Relaxed point defects in GeNiO6H6 (P-1)

Each is one defect in a periodic cell, named by the atoms that it adds and removes. Nearby atoms may have rearranged, and its site needn't be the most stable one. Unless it was free, the lattice is the bulk crystal's, which may come from another functional.

One O vacancy (Ge8H48Ni8O47), relaxed in r2SCAN+U:
111
Lattice="0.0131 7.4119 7.3371 7.4168 0.0147 -7.3387 7.3914 7.4684 -14.7181" pbc="T T T"
H 13.01 9.658 -17.956
O 12.881 7.986 -17.903
H 12.915 7.751 -16.949
O 10.544 7.99 -16.674
H 12.913 11.238 -16.291
O 12.868 11.576 -15.368
O 10.592 5.536 -15.147
Ni 11.116 7.473 -14.714
Ge 11.112 11.175 -14.728
O 11.637 9.4 -14.301
H 12.623 9.371 -14.276
O 9.171 7.858 -14.094
H 9.182 8.834 -14.017
O 11.652 11.72 -12.991
O 6.881 6.916 -12.943
H 12.637 11.62 -12.94
H 13.322 14.422 -12.917
H 11.592 13.374 -12.836
H 11.087 9.247 -12.609
H 9.297 7.185 -12.482
O 10.757 9.202 -11.684
H 8.803 9.399 -11.738
O 7.829 9.436 -11.647
H 9.209 5.26 -11.475
O 9.338 6.936 -11.529
O 9.155 11.707 -11.463
O 9.166 4.269 -11.445
Ni 11.115 11.165 -11.056
Ni 7.403 7.461 -11.038
O 6.977 5.469 -10.419
O 11.488 13.128 -10.42
H 6.002 5.514 -10.344
H 11.148 13.083 -9.499
O 7.941 3.196 -9.281
O 10.553 7.967 -9.315
H 10.642 8.955 -9.261
O 7.931 10.687 -9.274
H 7.863 2.21 -9.248
H 7.859 9.699 -9.246
H 9.597 10.73 -9.164
H 8.896 7.937 -9.147
O 7.906 8.009 -9.103
O 10.582 10.619 -9.112
H 5.481 3.776 -8.938
H 7.714 5.624 -8.806
H 5.622 6.064 -8.084
O 5.433 4.119 -8.018
O 5.654 7.039 -7.991
O 7.943 5.674 -7.849
H 9.636 12.958 -7.811
H 7.862 13.256 -7.643
Ni 7.418 3.698 -7.365
Ge 7.417 7.434 -7.371
Ni 7.39 11.148 -7.384
Ge 7.418 14.803 -7.394
O 6.893 1.723 -6.896
H 5.197 1.905 -6.933
O 6.893 9.204 -6.89
O 9.177 7.836 -6.75
H 9.207 8.807 -6.656
O 9.369 10.814 -6.747
H 7.1 1.776 -5.938
H 7.121 9.245 -5.931
H 9.331 11.139 -5.819
H 5.224 4.161 -5.59
O 4.236 4.265 -5.642
H 5.936 6.95 -5.591
O 6.926 6.882 -5.636
O 6.886 4.208 -5.462
H 6.966 5.193 -5.498
H 4.186 5.927 -5.477
O 6.895 11.678 -5.481
H 6.954 12.671 -5.488
O 4.275 6.915 -5.421
H 3.677 1.797 -5.252
H 8.827 9.35 -4.396
O 3.34 1.754 -4.329
O 7.851 9.396 -4.322
Ni 3.708 3.715 -3.692
Ge 7.415 3.739 -3.673
Ge 3.704 7.434 -3.7
Ni 7.42 7.396 -3.675
Ge 7.422 11.139 -3.705
O 5.66 3.179 -3.268
H 5.615 9.619 -3.271
O 5.661 10.609 -3.314
O 5.485 7.947 -3.203
O 6.956 5.458 -3.106
O 4.059 5.679 -3.058
H 5.983 5.492 -3.031
H 5.528 7.702 -2.25
H 3.729 5.632 -2.132
H 3.235 1.511 -1.904
H 1.497 0.443 -1.791
H 2.197 3.259 -1.797
O 7.938 7.923 -1.75
O 3.184 3.165 -1.749
H 5.641 6.014 -0.774
O 5.672 6.983 -0.636
H 2.216 5.508 -0.462
O 3.203 5.483 -0.443
Ni 3.721 7.41 -0.026
Ge 3.715 11.13 -0.038
O 4.222 9.352 0.39
O 1.981 3.31 0.627
H 1.925 3.658 1.545
O 4.279 6.896 1.935
H 1.904 7.127 2.216
H 1.814 5.228 3.231
O 1.943 6.895 3.171
Ge 3.723 7.414 3.658
